Relaxed structures: P42/mnm RuO2(110) on Cmcm ZrGe2(021)

5 cells of RuO2(110) on 3 of ZrGe2(021), with [1-12] along [1-12]; the film is strained by +1.9% and −3.6% in the plane and −0.1% along its normal. The learned potential PET-MAD placed the film on the substrate, for up to three pairs of terminations. DFT then relaxed up to 6 Å on each side of the interface, with the rest of the substrate held and the rest of the film rigid, and the same atoms of each slab alone.

The interface (48 Ge, 80 O, 40 Ru and 24 Zr atoms), relaxed in r2SCAN+rVV10:
192
Lattice="-1.905 8.4493 0 -11.4299 0 0 0 0 38.4" pbc="T T F"
Ge -9.524 5.065 6.53
Ge -5.714 5.065 6.53
Ge -1.904 5.065 6.53
Ge -9.521 1.159 6.847
Ge -5.711 1.159 6.847
Ge -1.901 1.159 6.847
Zr -11.43 6.876 7.674
Zr -7.62 6.876 7.674
Zr -3.81 6.876 7.674
Zr -11.432 3.267 7.853
Zr -7.622 3.267 7.853
Zr -3.812 3.267 7.853
Ge -11.426 0.446 8.429
Ge -7.616 0.446 8.429
Ge -3.806 0.446 8.429
Ge -9.526 5.3 9.003
Ge -5.716 5.3 9.003
Ge -1.906 5.3 9.003
Ge -9.527 2.878 9.819
Ge -5.717 2.878 9.819
Ge -1.907 2.878 9.819
Ge -11.43 7.987 10.279
Ge -7.62 7.987 10.279
Ge -3.81 7.987 10.279
Zr -11.431 5.197 11.029
Zr -7.621 5.197 11.029
Zr -3.811 5.197 11.029
Zr -11.432 1.482 11.266
Zr -7.622 1.482 11.266
Zr -3.812 1.482 11.266
Ge -9.525 7.152 11.954
Ge -5.715 7.152 11.954
Ge -1.905 7.152 11.954
Ge -9.525 3.714 12.345
Ge -5.715 3.714 12.345
Ge -1.905 3.714 12.345
Ge -9.525 1.312 13.252
Ge -5.715 1.312 13.252
Ge -1.905 1.312 13.252
Ge -11.43 6.323 13.643
Ge -7.62 6.323 13.643
Ge -3.81 6.323 13.643
Zr -11.434 3.569 14.402
Zr -7.6 3.584 14.418
Zr -3.842 3.562 14.364
Zr -9.493 8.248 14.629
Zr -5.703 8.296 14.594
Zr -1.902 8.267 14.653
Ge -9.537 5.53 15.346
Ge -1.989 5.512 15.338
Ge -5.729 5.537 15.358
Ge -9.474 1.967 15.65
Ge -5.707 2.011 15.748
Ge -2.006 2.023 15.703
Ge -7.521 7.989 16.604
Ge -11.293 7.919 16.675
Ge -3.87 8.118 16.708
Ge -11.565 4.647 17.095
Ge -3.841 4.695 17.091
Ge -7.576 4.735 17.206
Zr -11.442 1.808 17.471
Zr -7.611 1.788 17.729
Zr -3.913 1.763 17.824
Zr -1.974 6.632 18.092
Ge -9.62 3.644 18.271
Zr -5.566 6.616 18.507
Ge -2.108 3.667 18.647
Ge -5.769 3.743 18.819
Ge -9.734 0.402 18.929
Ge -8.036 8.207 18.981
Zr -10.324 6.373 19.208
Ge -1.595 0.724 19.257
O -3.597 7.304 19.605
O -4.622 0.805 19.694
O -7.135 2.562 19.809
O -9.725 4.379 19.944
O -12.388 5.993 19.888
O -6.054 6.823 20.585
Ru -5.405 4.966 20.968
O -3.449 5.153 21.017
Ru -8.077 6.767 20.995
O -6.932 0.178 21.127
Ru -2.741 3.347 21.129
O -12.198 3.45 21.108
O -7.391 4.939 21.05
Ru -8.901 0.021 21.169
Ru -11.538 1.643 21.175
Ru -5.822 1.693 21.24
O -9.581 1.884 21.175
O -4.677 3.157 21.211
Ru -8.441 3.399 21.249
Ru -5.094 8.398 21.207
Ru -11.188 4.989 21.324
O -10.072 6.606 21.259
Ru -2.383 6.684 21.253
O -12.774 8.262 21.338
O -2.109 1.536 21.354
O -4.501 0.781 22.38
O -7.122 2.554 22.418
O -9.8 4.208 22.448
O -3.771 7.531 22.377
O -12.512 5.853 22.461
O -5.385 5.144 23.047
O -8.809 0.052 23.139
O -11.486 1.749 23.136
O -2.717 3.461 23.115
O -8.048 6.781 23.059
O -6.41 0.742 24.339
Ru -10.147 0.888 24.327
Ru -4.438 0.878 24.341
O -2.473 1.028 24.301
Ru -7.099 2.576 24.348
Ru -1.398 2.586 24.324
O -5.127 2.715 24.306
Ru -4.068 4.283 24.296
O -7.799 4.408 24.327
Ru -6.721 5.954 24.27
O -10.473 6.094 24.334
O -5.651 7.5 24.349
Ru -9.384 7.638 24.304
Ru -3.687 7.647 24.33
O -13.142 7.789 24.319
O -9.069 2.436 24.359
O -11.745 4.128 24.373
Ru -9.773 4.264 24.361
O -2.991 5.824 24.365
Ru -12.448 5.957 24.366
O -8.82 0.043 25.548
O -11.487 1.733 25.548
O -2.724 3.423 25.548
O -5.391 5.113 25.548
O -8.058 6.803 25.548
O -4.441 0.886 26.258
O -7.108 2.576 26.258
O -9.775 4.266 26.258
O -12.442 5.956 26.258
O -3.679 7.646 26.258
Ru -8.82 0.043 27.499
Ru -3.106 0.043 27.468
O -6.853 0.177 27.484
O -2.024 1.598 27.483
Ru -11.487 1.733 27.499
Ru -5.773 1.733 27.468
O -9.52 1.867 27.484
O -4.691 3.288 27.483
Ru -8.44 3.422 27.468
Ru -2.724 3.423 27.499
O -12.187 3.557 27.484
O -7.358 4.978 27.483
Ru -11.107 5.112 27.468
Ru -5.391 5.113 27.499
O -3.424 5.247 27.484
O -10.025 6.668 27.483
Ru -8.058 6.803 27.499
Ru -2.344 6.802 27.468
O -6.091 6.937 27.484
O -12.692 8.358 27.483
O -4.439 0.889 28.67
O -7.106 2.579 28.67
O -9.773 4.269 28.67
O -12.44 5.959 28.67
O -3.677 7.649 28.67
O -8.821 0.041 29.436
O -11.488 1.731 29.436
O -2.725 3.421 29.436
O -5.392 5.111 29.436
O -8.059 6.801 29.436
Ru -4.437 0.886 30.546
Ru -7.104 2.576 30.546
Ru -9.771 4.266 30.546
Ru -12.438 5.956 30.546
Ru -3.675 7.646 30.546
O -6.396 0.765 30.68
Ru -10.156 0.889 30.719
O -2.478 1.009 30.682
O -9.063 2.455 30.68
Ru -1.393 2.579 30.719
O -5.145 2.699 30.682
O -11.73 4.145 30.68
Ru -4.06 4.269 30.719
O -7.812 4.388 30.682
O -2.967 5.835 30.68
Ru -6.727 5.958 30.719
O -10.479 6.078 30.682
O -5.634 7.525 30.68
Ru -9.394 7.648 30.719
O -13.146 7.768 30.682
O -8.823 0.045 31.809
O -11.491 1.734 31.809
O -2.728 3.424 31.809
O -5.394 5.114 31.809
O -8.062 6.804 31.809

The strained slab of P42/mnm RuO2(110) alone (80 O and 40 Ru atoms), relaxed in r2SCAN+rVV10:
120
Lattice="-1.905 8.4493 0 -11.4299 0 0 0 0 25.6" pbc="T T F"
O -4.433 0.978 6.901
O -7.1 2.668 6.901
O -9.767 4.357 6.901
O -12.434 6.047 6.901
O -3.671 7.737 6.901
Ru -3.098 0.136 7.97
Ru -5.765 1.826 7.97
Ru -8.432 3.516 7.97
Ru -11.099 5.205 7.97
Ru -2.336 6.895 7.97
O -10.772 0.013 8.051
O -6.852 0.258 8.056
O -2.009 1.703 8.051
O -9.519 1.948 8.056
O -4.676 3.393 8.051
O -12.186 3.638 8.056
O -7.343 5.082 8.051
O -3.423 5.328 8.056
O -10.01 6.772 8.051
O -6.09 7.018 8.056
Ru -8.812 0.136 8.184
Ru -11.479 1.825 8.184
Ru -2.716 3.515 8.184
Ru -5.383 5.205 8.184
Ru -8.05 6.895 8.184
O -4.432 0.981 9.267
O -7.099 2.67 9.267
O -9.765 4.36 9.267
O -12.432 6.05 9.267
O -3.67 7.74 9.267
O -8.815 0.132 10.046
O -11.482 1.822 10.046
O -2.719 3.512 10.046
O -5.386 5.202 10.046
O -8.053 6.891 10.046
O -6.401 0.843 11.208
Ru -10.148 0.977 11.246
Ru -4.434 0.977 11.198
O -2.466 1.112 11.211
O -9.068 2.533 11.208
Ru -7.101 2.667 11.198
Ru -1.385 2.667 11.246
O -5.133 2.802 11.211
O -11.735 4.223 11.208
Ru -9.768 4.357 11.198
Ru -4.052 4.357 11.246
O -7.8 4.492 11.211
O -2.972 5.912 11.208
Ru -12.434 6.047 11.198
Ru -6.719 6.047 11.246
O -10.467 6.182 11.211
O -5.639 7.602 11.208
Ru -9.386 7.737 11.246
Ru -3.671 7.737 11.198
O -13.134 7.872 11.211
O -8.814 0.133 12.446
O -11.481 1.823 12.446
O -2.718 3.513 12.446
O -5.385 5.203 12.446
O -8.052 6.893 12.446
O -4.435 0.976 13.156
O -7.102 2.666 13.156
O -9.769 4.355 13.156
O -12.436 6.045 13.156
O -3.673 7.735 13.156
Ru -8.814 0.133 14.396
Ru -3.1 0.132 14.366
O -6.847 0.267 14.382
O -2.018 1.688 14.382
Ru -11.481 1.823 14.396
Ru -5.767 1.822 14.366
O -9.514 1.957 14.382
O -4.685 3.378 14.382
Ru -8.434 3.512 14.366
Ru -2.718 3.512 14.396
O -12.181 3.647 14.382
O -7.352 5.067 14.382
Ru -11.101 5.202 14.366
Ru -5.385 5.202 14.396
O -3.418 5.337 14.382
O -10.019 6.757 14.382
Ru -8.052 6.892 14.396
Ru -2.338 6.892 14.366
O -6.085 7.027 14.382
O -12.686 8.447 14.382
O -4.433 0.979 15.568
O -7.1 2.669 15.568
O -9.767 4.359 15.568
O -12.434 6.049 15.568
O -3.671 7.738 15.568
O -8.815 0.131 16.334
O -11.482 1.821 16.334
O -2.719 3.511 16.334
O -5.386 5.201 16.334
O -8.053 6.891 16.334
Ru -4.431 0.976 17.443
Ru -7.098 2.666 17.443
Ru -9.765 4.356 17.443
Ru -12.432 6.045 17.443
Ru -3.669 7.735 17.443
O -6.39 0.855 17.578
Ru -10.15 0.978 17.617
O -2.472 1.098 17.58
O -9.057 2.545 17.578
Ru -1.387 2.668 17.617
O -5.139 2.788 17.58
O -11.724 4.234 17.578
Ru -4.054 4.358 17.617
O -7.806 4.478 17.58
O -2.961 5.924 17.578
Ru -6.721 6.048 17.617
O -10.473 6.168 17.58
O -5.628 7.614 17.578
Ru -9.388 7.738 17.617
O -13.14 7.858 17.58
O -8.818 0.134 18.707
O -11.485 1.824 18.707
O -2.721 3.514 18.707
O -5.388 5.204 18.707
O -8.056 6.894 18.707
